Relaxed structures from a DFT study of interstitial H near the interface of amorphous ZrO2 on amorphous SiO2

They can include metastable forms and reference structures, such as a clean host or a free molecule. Learned potentials proposed many of the starting structures, and made any amorphous part.

A periodic cell (HO150Si35Zr40, charge -1), relaxed in r2SCAN:
226
Lattice="11 0 0 0 11 0 0 0 24.5741" pbc="T T T"
O 7.033 3.718 0.042
Zr 8.055 7.373 0.116
Si 7.99 2.4 0.179
Zr 3.306 10.806 0.215
O 1.231 3.289 0.536
O 0.761 8.754 0.523
O 7.027 1.288 0.916
Zr 4.325 7.611 0.901
O 9.302 2.829 1.065
O 1.621 0.325 1.237
Zr 10.614 4.656 1.178
O 6.247 8.005 1.202
O 9.038 8.758 1.386
Zr 10.795 10.428 1.351
O 8.714 5.891 1.512
Zr 7.255 10.116 1.482
O 3.978 0.913 1.873
O 3.389 9.279 1.92
O 9.009 0.172 2.013
Zr 2.234 2.157 2.101
O 0.642 5.923 2.304
O 4.159 3.393 2.532
O 3.45 6.712 2.49
Zr 5.664 1.985 2.753
O 0.183 1.501 2.919
O 7.382 3.06 2.997
O 0.207 9.179 2.996
O 5.838 10.817 2.954
Zr 9.256 1.939 3.145
O 9.818 4.17 3.238
Zr 7.874 5.043 3.241
Zr 1.674 7.7 3.258
O 7.51 9.111 3.294
O 1.576 3.548 3.444
Zr 9.34 8.298 3.417
Zr 3.733 10.481 3.541
Zr 3.964 5.082 3.731
O 5.949 5.511 3.701
O 2.556 1.048 3.952
O 8.18 0.626 4.391
Zr 0.364 5.052 4.397
O 8.369 6.675 4.385
O 10.935 7.172 4.458
O 2.743 8.807 4.545
O 2.193 6.029 4.641
O 5.361 1.732 4.686
Zr 6.715 10.089 4.898
Zr 1.148 2.037 5.058
O 10.008 2.386 5.221
O 9.218 9.134 5.32
O 4.716 10.196 5.264
O 3.866 3.885 5.389
O 7.627 4.432 5.531
O 0.293 0.193 5.649
O 6.177 8.166 5.55
O 4.459 6.309 5.664
Zr 6.523 6.198 5.849
O 1.26 3.925 5.884
Zr 9.217 0.384 6.124
O 10.167 5.357 6.101
Zr 9.834 7.372 6.295
Zr 4.156 8.405 6.254
Zr 4.491 2.208 6.465
O 2.413 1.627 6.706
Zr 9.073 3.646 6.692
Zr 2.776 5.186 6.685
O 7.306 10.67 6.758
O 8.408 1.843 7.237
O 8.073 6.836 7.158
O 0.499 8.113 7.179
Zr 0.911 10.175 7.227
O 2.831 9.708 7.403
O 4.888 0.564 7.634
O 3.211 7.033 7.608
O 5.951 2.879 7.735
O 9.902 10.36 7.787
O 3.435 3.702 8.02
O 5.114 8.792 8.02
O 0.022 3.066 8.108
O 1.243 5.542 8.079
O 5.859 5.804 8.127
Zr 6.81 0.909 8.393
Zr 1.822 2.251 8.645
O 8.805 4.279 8.618
O 1.007 0.409 8.806
Zr 1.643 7.44 8.881
Zr 7.819 6.099 9.076
Zr 3.95 10.406 9.101
Zr 5.106 4.021 9.387
Zr 10.844 4.656 9.361
O 9.837 6.556 9.359
H 8.098 10.061 9.357
Zr 4.888 7.41 9.456
O 3.39 1.37 9.649
O 0.381 8.917 9.737
O 8.444 1.339 9.758
O 3.153 8.528 9.78
O 5.901 10.601 9.81
Zr 10.013 10.688 9.838
O 6.952 7.668 9.908
O 3.817 5.796 10.072
O 5.962 2.292 10.257
O 6.841 4.733 10.315
O 1.396 3.541 10.413
O 1.109 6.236 10.566
Zr 7.981 3.014 10.738
Zr 7.165 9.452 11.005
O 10.779 0.961 11.149
O 9.867 3.805 11.06
Zr 10.458 7.628 11.112
O 3.982 3.672 11.207
O 9.261 9.294 11.192
O 5.131 8.406 11.402
O 3.784 10.625 11.476
Zr 4.247 1.685 11.572
Zr 2.593 5.091 11.627
Zr 0.24 2.601 12.039
O 8.928 6.562 11.976
O 7.31 10.941 12.279
Si 4.196 9.337 12.351
O 2.362 1.902 12.505
O 7.921 2.462 12.623
O 0.521 7.514 12.764
O 5.475 1.627 13.117
O 7.28 8.204 13.09
Si 7.041 1.226 13.21
O 0.996 4.344 13.218
O 3.477 5.923 13.213
O 2.951 8.679 13.164
Si 8.379 7.018 13.401
O 5.216 9.759 13.581
O 0.3 1.847 13.924
Si 1.844 1.413 13.986
O 2.009 10.845 14.175
O 7.683 5.834 14.257
Si 0.103 7.482 14.309
Si 6.198 8.673 14.252
O 9.496 7.718 14.358
Si 2.31 9.323 14.514
O 9.638 4.176 14.552
Si 4.345 6.066 14.558
O 5.389 7.32 14.56
O 7.497 0.902 14.732
Si 0.246 4.533 14.677
O 5.072 4.626 14.788
O 0.443 6.095 15.04
O 0.947 8.643 15.037
O 2.773 2.151 15.071
Si 8.362 4.819 15.326
O 7.085 9.358 15.426
O 3.365 9.241 15.738
O 7.223 3.818 15.931
Si 7.675 10.822 15.893
O 0.683 3.787 16.048
O 3.544 6.328 15.966
Si 5.606 3.896 16.136
O 4.972 2.426 16.398
O 9.21 10.849 16.442
Si 3.429 1.97 16.53
O 8.94 5.658 16.586
O 3.212 0.476 17.067
O 0.347 1.332 17.063
O 6.8 0.242 17.185
Si 3.388 9.897 17.204
Si 0.93 2.85 17.329
O 5.053 4.755 17.417
Si 4.31 6.208 17.396
Si 10.024 0.577 17.643
O 2.535 2.853 17.559
O 5.558 7.224 17.592
O 4.801 9.685 17.896
Si 8.969 5.719 18.188
O 2.357 9.126 18.184
Si 6.184 10.323 18.339
O 9.171 1.725 18.437
O 3.252 6.589 18.562
O 0.222 3.348 18.706
O 10.313 6.457 18.683
O 7.099 9.035 18.704
O 8.777 4.253 18.819
O 7.771 6.548 18.801
Si 6.534 7.521 18.846
O 10.37 10.491 18.796
Si 9.717 3.031 19.238
Si 2.632 7.934 19.258
O 5.973 0.218 19.65
O 1.258 7.557 19.944
Si 10.719 7.174 20.069
O 5.848 7.224 20.279
Si 9.878 10.144 20.304
O 9.897 8.533 20.419
O 3.604 8.472 20.455
O 8.392 10.688 20.636
Si 6.996 0.464 20.86
O 9.648 2.857 20.859
O 7.198 2.049 20.972
O 10.511 6.127 21.296
Si 4.677 7.61 21.318
O 10.87 10.887 21.355
Si 8.329 2.838 21.811
O 3.902 6.305 21.88
O 7.765 4.311 22.15
O 6.273 10.951 22.203
O 5.372 8.49 22.506
Si 0.397 0.349 22.809
O 0.969 1.885 22.773
O 5.176 4.248 22.845
Si 10.672 6.593 22.846
O 1.038 7.523 22.804
O 2.568 4.13 22.934
Si 3.846 5.161 23.047
O 1.691 10.3 23.118
O 8.522 2.062 23.235
Si 6.121 9.736 23.228
Si 6.672 4.639 23.316
O 9.424 7.483 23.291
Si 1.968 2.812 23.683
O 6.78 6.174 23.72
Si 1.571 8.711 23.73
O 10.764 5.372 23.912
O 10.407 0.071 24.026
O 7.513 9.371 23.963
O 3.163 8.656 24.051
O 3.127 1.807 24.213
O 3.892 5.932 24.46
O 5.278 10.261 24.529

A periodic cell (HO150Si35Zr40, charge +1), relaxed in r2SCAN:
226
Lattice="11 0 0 0 11 0 0 0 24.5741" pbc="T T T"
O 7.052 3.674 0.129
Zr 8.082 7.36 0.099
Si 8.037 2.364 0.204
Zr 3.29 10.746 0.232
O 1.249 3.276 0.546
O 0.786 8.646 0.471
O 7.084 1.224 0.936
Zr 4.38 7.58 0.902
O 9.359 2.799 1.077
Zr 10.661 4.66 1.139
O 1.595 0.268 1.297
O 6.299 8.008 1.288
Zr 10.807 10.286 1.251
O 8.773 5.781 1.365
O 9.064 8.694 1.435
Zr 7.301 10.065 1.515
O 3.986 0.846 1.873
O 3.356 9.207 1.939
O 9.122 0.143 2.032
Zr 2.281 2.145 2.081
O 0.643 5.955 2.327
O 4.226 3.314 2.464
O 3.479 6.662 2.482
Zr 5.718 1.923 2.678
O 5.847 10.774 2.934
O 0.307 1.679 3.024
O 7.438 2.984 2.96
Zr 7.877 4.969 3.042
O 0.271 9.139 2.99
Zr 9.341 1.927 3.134
O 9.849 4.178 3.231
Zr 1.738 7.676 3.229
O 1.804 3.669 3.431
O 7.622 9.208 3.39
O 5.933 5.454 3.534
Zr 9.416 8.328 3.501
Zr 3.725 10.455 3.538
Zr 3.895 4.97 3.658
O 2.646 1.083 3.988
O 8.32 6.653 4.191
O 8.263 0.632 4.42
Zr 0.388 5.076 4.379
O 10.947 7.159 4.549
O 2.786 8.778 4.556
O 5.505 1.676 4.664
O 2.231 6.036 4.654
Zr 6.708 10.21 4.905
Zr 1.193 2.074 5.045
O 10.029 2.398 5.25
O 4.704 10.256 5.282
O 3.937 3.884 5.409
O 7.575 4.413 5.376
Zr 6.575 6.273 5.488
O 6.202 8.259 5.485
O 9.35 9.08 5.469
O 0.339 0.21 5.634
O 4.543 6.316 5.658
O 1.29 3.946 5.884
Zr 9.276 0.426 6.149
O 10.163 5.318 6.093
Zr 4.205 8.4 6.22
Zr 4.519 2.146 6.349
Zr 9.856 7.307 6.412
Zr 8.968 3.693 6.564
O 2.491 1.676 6.683
Zr 2.813 5.218 6.679
O 7.374 10.678 6.784
O 7.96 6.682 7.069
Zr 0.949 10.056 7.114
O 8.415 1.874 7.24
O 2.887 9.747 7.197
O 0.508 8.058 7.301
O 5.963 2.885 7.648
O 3.199 7.072 7.603
O 4.915 0.575 7.733
O 10.049 10.513 7.885
O 5.126 8.817 8.046
O 3.423 3.747 8.051
O 1.247 5.509 8.105
O 0.049 2.938 8.18
Zr 6.867 1.018 8.348
O 5.637 5.742 8.442
O 8.803 4.253 8.52
Zr 1.885 2.32 8.622
O 1.487 0.209 8.757
H 6.173 9.621 8.823
Zr 7.699 6.003 9.031
Zr 3.609 10.557 8.975
Zr 1.696 7.338 9.053
Zr 5.143 3.889 9.326
Zr 10.794 4.628 9.309
O 9.704 6.541 9.291
Zr 4.811 7.446 9.483
O 6.445 10.265 9.556
O 3.459 1.545 9.703
O 3.106 8.706 9.72
O 8.531 1.116 9.76
O 6.901 7.604 9.927
O 0.394 8.852 9.851
Zr 10.241 10.701 9.883
O 3.357 6.151 10.143
O 6.048 2.129 10.169
O 6.92 4.551 10.309
O 1.409 3.578 10.429
O 0.851 6.151 10.635
Zr 8.027 2.857 10.734
O 9.113 9.316 10.923
O 0.097 0.991 11.029
O 9.841 3.764 11.011
O 4.066 3.808 11.143
Zr 10.325 7.566 11.083
Zr 7.126 9.233 11.26
O 5.075 8.385 11.444
O 3.944 10.702 11.4
Zr 4.211 1.792 11.635
Zr 2.516 5.115 11.652
Zr 0.248 2.664 12.038
O 8.767 6.693 12.082
O 7.184 10.908 12.248
Si 4.166 9.4 12.343
O 2.388 2.006 12.555
O 8.019 2.341 12.616
O 0.357 7.662 12.747
O 5.506 1.731 13.112
O 2.879 8.774 13.101
Si 7.028 1.195 13.217
O 0.94 4.372 13.192
O 3.391 5.932 13.25
O 7.189 8.248 13.275
Si 8.311 7.067 13.568
O 5.151 9.787 13.612
O 0.267 1.856 13.88
Si 1.821 1.476 14.019
O 2.017 10.912 14.155
Si 0.043 7.568 14.316
O 7.638 5.88 14.416
Si 6.049 8.705 14.406
O 9.581 4.186 14.453
O 9.438 7.801 14.472
Si 2.289 9.384 14.501
Si 4.24 6.051 14.611
O 5.258 7.335 14.633
O 7.444 0.839 14.729
Si 0.176 4.58 14.652
O 5.007 4.63 14.815
O 0.391 6.147 14.965
O 0.931 8.703 15.027
O 2.714 2.233 15.105
Si 8.342 4.752 15.358
O 6.934 9.39 15.575
O 3.354 9.289 15.715
O 7.164 3.779 15.93
O 0.626 3.834 16.007
O 3.407 6.282 15.999
Si 7.616 10.846 15.971
Si 5.549 3.907 16.17
O 4.882 2.454 16.47
O 9.166 10.886 16.459
Si 3.33 2.011 16.584
O 9.085 5.415 16.622
O 3.024 0.505 17.049
O 0.254 1.42 17.069
Si 3.332 9.94 17.199
O 6.811 0.346 17.273
Si 0.836 2.936 17.328
O 5.05 4.824 17.432
Si 4.169 6.2 17.436
O 2.438 2.918 17.59
Si 9.952 0.647 17.667
O 5.27 7.37 17.658
O 4.753 9.885 17.882
Si 8.895 5.72 18.188
O 2.371 9.068 18.156
O 7.594 6.588 18.395
Si 6.141 10.419 18.398
O 9.098 1.806 18.453
O 3.079 6.473 18.603
O 0.102 3.48 18.671
O 10.172 6.551 18.698
O 6.991 9.079 18.733
Si 6.419 7.562 18.783
O 10.304 10.552 18.807
O 8.659 4.35 19.005
Si 9.636 3.106 19.275
Si 2.582 7.891 19.259
O 5.938 0.278 19.731
O 1.173 7.654 19.942
Si 10.644 7.233 20.073
O 5.901 7.159 20.268
Si 9.84 10.186 20.317
O 3.619 8.383 20.425
O 9.81 8.576 20.451
O 8.377 10.764 20.686
Si 6.973 0.519 20.93
O 9.645 2.863 20.891
O 7.167 2.106 21.054
O 10.477 6.141 21.27
Si 4.718 7.559 21.296
O 10.9 10.883 21.333
Si 8.344 2.858 21.86
O 3.964 6.259 21.899
O 7.815 4.331 22.265
O 6.275 10.979 22.279
O 5.409 8.477 22.47
O 1.087 7.479 22.741
Si 0.427 0.319 22.784
O 1 1.853 22.786
Si 10.715 6.56 22.816
O 2.605 4.091 22.948
O 5.206 4.197 22.917
Si 3.879 5.126 23.069
O 1.716 10.261 23.122
Si 6.124 9.716 23.241
O 8.555 2.046 23.265
O 9.48 7.445 23.323
Si 6.685 4.612 23.404
Si 1.986 2.787 23.694
Si 1.619 8.648 23.684
O 6.739 6.151 23.825
O 10.855 5.334 23.871
O 10.418 0.015 23.984
O 3.198 8.611 24.048
O 7.521 9.346 23.985
O 3.112 1.775 24.291
O 3.901 5.909 24.481
O 5.263 10.184 24.558

A periodic cell (HO150Si35Zr40, charge +1), relaxed in HSE06:
226
Lattice="11 0 0 0 11 0 0 0 24.5741" pbc="T T T"
O 7.026 3.685 0.115
Zr 8.032 7.378 0.124
Si 8.005 2.383 0.216
Zr 3.287 10.773 0.257
O 0.766 8.702 0.532
O 1.194 3.292 0.578
Zr 4.33 7.593 0.92
O 7.058 1.256 0.965
O 9.308 2.824 1.115
Zr 10.604 4.66 1.167
O 1.597 0.271 1.334
O 6.234 8.034 1.252
Zr 10.791 10.343 1.323
O 9.005 8.729 1.437
O 8.723 5.846 1.483
Zr 7.261 10.099 1.512
O 3.965 0.897 1.91
O 3.406 9.273 1.926
O 9.057 0.143 2.054
Zr 2.223 2.138 2.108
O 0.634 5.912 2.34
O 3.431 6.696 2.51
O 4.18 3.366 2.551
Zr 5.666 1.965 2.746
O 0.21 1.572 3.017
O 7.389 3.015 3.023
O 0.195 9.111 3.004
O 5.827 10.815 2.962
Zr 9.274 1.91 3.16
Zr 7.876 4.989 3.156
Zr 1.631 7.638 3.243
O 9.812 4.168 3.264
O 7.53 9.168 3.363
O 1.636 3.569 3.467
Zr 9.326 8.3 3.47
Zr 3.704 10.484 3.525
O 5.946 5.478 3.643
Zr 3.946 5.051 3.709
O 2.561 1.052 3.985
O 8.291 6.659 4.319
O 8.196 0.604 4.448
Zr 0.372 5.026 4.399
O 10.904 7.129 4.493
O 2.733 8.771 4.532
O 5.387 1.688 4.698
O 2.189 6.02 4.67
Zr 6.668 10.16 4.895
Zr 1.138 2.034 5.056
O 9.996 2.365 5.256
O 4.663 10.19 5.255
O 3.877 3.88 5.403
O 9.272 9.073 5.392
O 7.593 4.426 5.499
O 6.123 8.212 5.515
O 4.491 6.289 5.618
O 0.292 0.195 5.704
Zr 6.561 6.246 5.659
O 1.268 3.913 5.899
O 10.155 5.321 6.099
Zr 4.076 8.356 6.108
Zr 9.222 0.356 6.164
Zr 9.862 7.331 6.341
Zr 4.468 2.194 6.415
Zr 9.019 3.654 6.62
O 2.434 1.626 6.714
Zr 2.787 5.17 6.677
O 7.302 10.614 6.805
O 8.033 6.784 7.121
O 8.383 1.833 7.24
O 0.52 8.096 7.22
Zr 0.946 10.147 7.233
O 2.874 9.671 7.413
O 4.905 0.558 7.647
O 3.261 7.033 7.585
O 5.927 2.878 7.69
H 6.124 9.082 7.755
O 9.923 10.356 7.837
O 5.226 8.762 7.925
O 3.439 3.692 8.039
O 1.278 5.555 8.095
O 0.083 3.028 8.168
O 5.808 5.753 8.277
Zr 6.795 1.011 8.355
Zr 1.871 2.26 8.641
O 8.84 4.258 8.553
O 1.064 0.386 8.795
Zr 1.702 7.433 8.893
Zr 7.803 6.027 9.047
Zr 4.013 10.428 9.102
Zr 10.861 4.642 9.342
O 9.812 6.517 9.338
Zr 5.141 3.987 9.37
Zr 4.902 7.328 9.511
O 8.459 1.096 9.744
O 3.41 1.327 9.681
O 3.265 8.539 9.716
O 6.078 10.416 9.693
O 0.463 8.914 9.76
Zr 10.184 10.761 9.827
O 6.935 7.625 9.88
O 3.794 5.809 10.107
O 6.022 2.203 10.162
O 6.924 4.609 10.307
O 1.419 3.562 10.435
O 1.095 6.262 10.586
Zr 8.022 2.887 10.709
O 9.091 9.274 10.776
O 9.863 3.741 11.001
Zr 10.432 7.638 11.044
Zr 7.083 9.356 11.134
O 10.904 0.963 11.162
O 4.032 3.658 11.173
O 3.924 10.592 11.434
O 5.13 8.318 11.455
Zr 4.214 1.691 11.61
Zr 2.598 5.066 11.636
O 8.936 6.645 12.013
Zr 0.26 2.639 12.055
O 7.346 10.887 12.289
Si 4.209 9.307 12.375
O 2.385 1.917 12.531
O 7.964 2.39 12.577
O 0.401 7.756 12.726
O 5.516 1.608 13.061
O 7.27 8.21 13.139
Si 7.069 1.182 13.207
O 1.009 4.353 13.176
O 3.481 5.905 13.196
O 2.946 8.706 13.179
Si 8.392 7.04 13.459
O 5.237 9.744 13.58
O 0.303 1.882 13.91
Si 1.837 1.431 14.014
O 1.983 10.861 14.14
O 7.707 5.85 14.299
Si 0.078 7.573 14.289
Si 6.184 8.665 14.316
O 9.474 7.773 14.42
O 9.643 4.178 14.48
Si 2.31 9.359 14.537
Si 0.238 4.568 14.639
Si 4.328 6.051 14.563
O 5.369 7.313 14.576
O 7.499 0.879 14.726
O 5.059 4.618 14.784
O 0.444 6.141 14.898
O 2.763 2.158 15.093
O 0.961 8.666 15.062
Si 8.384 4.785 15.327
O 7.073 9.366 15.467
O 3.37 9.32 15.75
O 7.211 3.815 15.912
O 3.499 6.315 15.945
Si 7.676 10.833 15.926
O 0.685 3.858 16.015
Si 5.596 3.911 16.146
O 4.929 2.46 16.44
O 9.206 10.89 16.469
Si 3.384 2.005 16.576
O 9.054 5.527 16.59
O 3.105 0.52 17.109
O 0.297 1.427 17.055
O 6.8 0.274 17.199
Si 3.353 9.947 17.239
Si 0.886 2.937 17.323
O 5.074 4.819 17.4
Si 4.235 6.217 17.395
O 2.489 2.925 17.565
O 5.377 7.335 17.637
Si 10.006 0.647 17.666
O 4.763 9.819 17.934
Si 8.932 5.729 18.179
O 2.36 9.094 18.181
Si 6.167 10.388 18.371
O 9.147 1.79 18.457
O 3.138 6.517 18.544
O 7.658 6.579 18.539
O 0.159 3.451 18.681
O 10.225 6.522 18.71
O 7.029 9.068 18.738
Si 6.459 7.553 18.816
O 10.381 10.571 18.816
O 8.714 4.321 18.923
Si 2.603 7.892 19.25
Si 9.681 3.096 19.267
O 5.998 0.302 19.67
O 1.223 7.576 19.952
Si 10.681 7.216 20.084
O 5.888 7.183 20.287
Si 9.891 10.193 20.314
O 3.616 8.39 20.429
O 9.883 8.586 20.433
O 8.417 10.754 20.651
Si 7.013 0.503 20.888
O 9.647 2.889 20.888
O 7.195 2.085 21.054
O 10.471 6.165 21.31
Si 4.701 7.568 21.31
O 10.902 10.893 21.378
Si 8.347 2.862 21.861
O 3.942 6.269 21.908
O 7.787 4.325 22.246
O 6.298 10.935 22.21
O 5.374 8.477 22.498
Si 0.418 0.341 22.828
O 0.987 1.874 22.816
O 1.03 7.524 22.805
O 5.184 4.216 22.914
Si 10.665 6.598 22.856
O 2.583 4.112 22.993
Si 3.863 5.143 23.082
Si 6.103 9.73 23.227
O 1.71 10.292 23.17
O 8.554 2.074 23.283
O 9.419 7.47 23.345
Si 6.67 4.616 23.39
Si 1.955 2.813 23.735
Si 1.583 8.687 23.739
O 6.754 6.146 23.821
O 10.781 5.379 23.928
O 10.428 0.041 24.042
O 7.479 9.359 24.008
O 3.164 8.633 24.09
O 3.068 1.809 24.358
O 3.898 5.93 24.489
O 5.239 10.277 24.506

A periodic cell (HO150Si35Zr40, net moment 1 μB), relaxed in HSE06:
226
Lattice="11 0 0 0 11 0 0 0 24.5741" pbc="T T T"
O 7.032 3.661 0.09
Si 8.007 2.362 0.207
Zr 8.076 7.358 0.159
Zr 3.306 10.764 0.266
O 0.788 8.683 0.534
O 1.237 3.253 0.574
Zr 4.353 7.588 0.92
O 7.075 1.238 0.973
O 9.326 2.78 1.089
Zr 10.623 4.646 1.147
O 1.593 0.284 1.284
O 6.257 8.011 1.253
Zr 10.793 10.328 1.306
O 8.743 5.783 1.45
O 9.035 8.714 1.431
Zr 7.273 10.067 1.524
O 3.964 0.886 1.928
O 3.415 9.263 1.927
O 9.071 0.11 2.069
Zr 2.224 2.107 2.129
O 0.704 5.841 2.279
O 3.472 6.684 2.502
O 4.199 3.368 2.57
Zr 5.681 1.961 2.767
O 0.202 1.529 3.029
O 7.387 3.06 2.999
O 0.271 9.197 3.023
O 5.829 10.799 2.983
Zr 9.271 1.929 3.12
O 9.836 4.145 3.234
Zr 7.922 5.028 3.198
Zr 1.673 7.647 3.235
O 7.525 9.141 3.349
O 1.632 3.506 3.479
Zr 9.405 8.453 3.566
Zr 3.717 10.451 3.558
Zr 4.003 5.063 3.724
O 5.982 5.515 3.662
O 2.538 0.998 4.003
Zr 0.419 5.001 4.348
O 8.148 0.67 4.403
O 8.342 6.683 4.392
O 10.985 7.104 4.377
O 2.774 8.744 4.53
O 5.365 1.709 4.702
O 2.237 5.979 4.653
Zr 6.685 10.116 4.909
Zr 1.118 1.993 5.07
O 9.978 2.354 5.243
O 4.682 10.191 5.291
O 3.906 3.897 5.42
O 7.617 4.419 5.499
O 6.161 8.203 5.546
O 9.171 9.27 5.462
Zr 6.572 6.234 5.707
O 4.514 6.301 5.665
O 0.249 0.19 5.85
O 1.29 3.876 5.888
O 10.193 5.255 6.033
Zr 9.172 0.445 6.084
Zr 9.795 7.286 6.136
Zr 4.146 8.373 6.21
Zr 4.462 2.201 6.425
O 2.427 1.634 6.724
Zr 9.047 3.678 6.652
Zr 2.759 5.169 6.658
O 7.272 10.732 6.773
O 8.042 6.737 7.141
O 0.405 8.073 7.192
O 8.419 1.86 7.297
Zr 0.827 10.06 7.364
O 3.135 7.04 7.523
O 2.741 9.739 7.472
O 4.88 0.585 7.686
O 5.927 2.895 7.69
H 8.955 9.561 7.834
O 9.62 10.251 7.925
O 3.421 3.685 8.045
O 5.066 8.752 8.001
O 1.251 5.524 8.13
O 0.044 3.089 8.154
Zr 6.774 1.018 8.35
O 5.797 5.773 8.257
Zr 1.828 2.272 8.592
O 8.82 4.28 8.59
O 0.701 0.51 8.763
Zr 1.653 7.42 8.871
Zr 7.797 6.051 9.05
Zr 4.031 10.34 9.088
Zr 5.108 4.025 9.355
Zr 10.832 4.657 9.378
O 9.782 6.506 9.456
Zr 4.905 7.37 9.451
O 3.244 1.235 9.661
O 0.413 8.969 9.685
O 6.103 10.451 9.723
O 8.45 1.156 9.808
O 3.18 8.49 9.765
O 6.943 7.636 9.912
Zr 10.106 10.882 9.994
O 3.784 5.796 10.058
O 5.954 2.218 10.167
O 6.88 4.641 10.323
O 1.384 3.566 10.452
O 1.088 6.296 10.617
Zr 7.956 2.942 10.753
O 9.063 9.291 10.804
O 9.833 3.703 11.042
O 3.987 3.648 11.141
Zr 10.43 7.688 11.058
Zr 7.045 9.366 11.148
O 10.859 0.885 11.413
O 5.115 8.323 11.446
O 3.905 10.575 11.42
Zr 4.174 1.674 11.54
Zr 2.61 5.099 11.589
Zr 0.27 2.675 12.091
O 8.99 6.669 12.09
O 7.359 10.905 12.315
Si 4.192 9.302 12.368
O 2.374 1.916 12.535
O 7.835 2.449 12.617
O 0.383 7.871 12.752
O 5.427 1.556 13.037
Si 6.991 1.189 13.212
O 1.006 4.378 13.177
O 3.494 5.914 13.175
O 7.271 8.219 13.169
O 2.94 8.718 13.2
Si 8.412 7.08 13.513
O 5.233 9.744 13.565
Si 1.846 1.45 14.027
O 0.327 1.952 13.968
O 1.951 10.876 14.165
Si 0.074 7.623 14.307
Si 6.172 8.677 14.325
O 7.727 5.889 14.356
O 9.641 4.176 14.476
Si 4.322 6.057 14.548
O 9.474 7.836 14.481
Si 0.234 4.587 14.633
O 5.36 7.323 14.589
Si 2.312 9.38 14.555
O 7.409 0.911 14.747
O 5.061 4.628 14.785
O 0.418 6.167 14.87
O 2.792 2.163 15.099
O 0.986 8.669 15.115
Si 8.397 4.786 15.341
O 7.041 9.393 15.485
O 3.391 9.362 15.754
O 7.211 3.833 15.929
O 3.479 6.317 15.925
Si 7.645 10.865 15.933
O 0.697 3.906 16.021
Si 5.595 3.931 16.151
O 9.189 10.942 16.442
O 4.934 2.481 16.467
Si 3.387 2.024 16.59
O 9.109 5.478 16.61
O 3.098 0.545 17.138
O 0.289 1.463 17.05
O 6.811 0.289 17.24
Si 3.357 9.972 17.248
Si 0.882 2.972 17.32
O 5.066 4.846 17.396
Si 4.207 6.231 17.379
Si 9.99 0.685 17.65
O 2.485 2.95 17.567
O 5.327 7.368 17.638
O 4.763 9.849 17.949
Si 8.93 5.741 18.183
O 2.364 9.105 18.177
O 9.137 1.834 18.441
O 7.62 6.577 18.438
Si 6.169 10.395 18.4
O 3.1 6.513 18.524
O 0.152 3.485 18.677
O 10.196 6.569 18.713
O 7.018 9.062 18.75
Si 6.439 7.55 18.797
O 10.358 10.601 18.797
O 8.712 4.359 18.976
Si 2.6 7.897 19.241
Si 9.681 3.12 19.275
O 5.991 0.293 19.705
O 1.217 7.604 19.946
Si 10.676 7.245 20.089
O 5.897 7.151 20.269
Si 9.897 10.223 20.307
O 3.635 8.376 20.406
O 9.883 8.616 20.431
O 8.425 10.78 20.651
Si 7.017 0.515 20.912
O 9.659 2.878 20.888
O 7.196 2.099 21.05
O 10.475 6.181 21.297
Si 4.716 7.557 21.299
O 10.927 10.912 21.353
Si 8.358 2.861 21.863
O 3.948 6.266 21.898
O 7.818 4.33 22.244
O 6.323 10.944 22.241
O 5.394 8.483 22.465
Si 0.44 0.33 22.819
O 1.017 1.86 22.81
O 1.05 7.512 22.799
O 5.214 4.226 22.886
Si 10.684 6.584 22.854
O 2.616 4.094 22.989
Si 3.885 5.137 23.076
Si 6.127 9.714 23.234
O 1.72 10.27 23.154
O 8.554 2.052 23.27
Si 6.694 4.621 23.386
O 9.445 7.454 23.354
Si 1.999 2.786 23.733
Si 1.602 8.673 23.739
O 6.778 6.147 23.819
O 10.813 5.344 23.889
O 10.433 0.024 24.015
O 7.499 9.335 24.005
O 3.183 8.621 24.083
O 3.128 1.774 24.307
O 3.924 5.926 24.478
O 5.257 10.242 24.515
